Relaxed crystal structures

LiIO3 (Pna21), relaxed in r2SCAN:
{"group": "Pna2_1", "cell": {"a": 9.382, "b": 5.813, "c": 5.226}, "sites": [["Li", "4a", 0.0183, 0.0812, 0], ["I", "4a", 0.1808, 0.5726, 0.0411], ["O", "4a", 0.0762, 0.3516, 0.1977], ["O", "4a", 0.1224, 0.8248, 0.2138], ["O", "4a", 0.1522, 0.0272, 0.7043]]}

LiIO4 (I41/a), relaxed in r2SCAN:
{"group": "I4_1/a", "origin": 2, "cell": {"a": 4.871, "c": 12.581}, "sites": [["Li", "4b", 0, 0.25, 0.625], ["I", "4a", 0, 0.25, 0.125], ["O", "16f", 0.1961, 0.0026, 0.1966]]}

Mg(IO3)2 (P21), relaxed in r2SCAN:
{"group": "P2_1", "cell": {"a": 10.968, "b": 5.166, "c": 5.506, "beta": 120.46}, "sites": [["Mg", "2a", 0.7456, 0.916, -0.0219], ["I", "2a", 0.9332, -0.0102, 0.6709], ["I", "2a", 0.3993, 0.0089, 0.6689], ["O", "2a", 0.8074, 0.1378, 0.3362], ["O", "2a", 0.0805, 0.2006, 0.7481], ["O", "2a", 0.8732, 0.1492, 0.8859], ["O", "2a", 0.2785, 0.2037, 0.3674], ["O", "2a", 0.5662, 0.1304, 0.7226], ["O", "2a", 0.3928, 0.1929, 0.9433]]}

MgI2O8 (P2), relaxed in r2SCAN:
{"group": "P2", "cell": {"a": 4.835, "b": 5.688, "c": 4.926, "beta": 94.21}, "sites": [["Mg", "1c", 0.5, 0.64, 0], ["I", "1a", 0, 0.1917, 0], ["I", "1b", 0, 0.8568, 0.5], ["O", "2e", 0.2182, 0.914, 0.1878], ["O", "2e", 0.205, 0.1229, 0.6916], ["O", "2e", 0.252, 0.3878, 0.1504], ["O", "2e", 0.245, 0.6567, 0.655]]}

LiIO4 (P21/c), relaxed in r2SCAN:
{"group": "P2_1/c", "cell": {"a": 5.622, "b": 4.711, "c": 5.493, "beta": 113.55}, "sites": [["Li", "2d", 0.5, 0, 0.5], ["I", "2a", 0, 0, 0], ["O", "4e", 0.8517, 0.2684, 0.1773], ["O", "4e", 0.3076, 0.1737, 0.1296]]}

LiIO4 (P21212), relaxed in r2SCAN:
{"group": "P2_12_12", "cell": {"a": 4.733, "b": 4.586, "c": 6.013}, "sites": [["Li", "2b", 0, 0.5, 0.4803], ["I", "2a", 0, 0, 0.8738], ["O", "4c", 0.1807, 0.2243, 0.1175], ["O", "4c", 0.1853, 0.2085, 0.6684]]}

LiIO4 (Pnc2), relaxed in r2SCAN:
{"group": "Pnc2", "cell": {"a": 5.189, "b": 4.63, "c": 5.499}, "sites": [["Li", "2b", 0.5, 0, 0.72], ["I", "2a", 0, 0, 0.0283], ["O", "4c", 0.1579, 0.2532, 0.2686], ["O", "4c", 0.7055, 0.196, 1.0066]]}

LiIO4 (Cmmm), relaxed in r2SCAN:
{"group": "Cmmm", "cell": {"a": 6.236, "b": 7.055, "c": 3.035}, "sites": [["Li", "2a", 0, 0, 0], ["I", "2c", 0.5, 0, 0.5], ["O", "4h", 0.213, 0, 0.5], ["O", "4i", 0, 0.3184, 0]]}
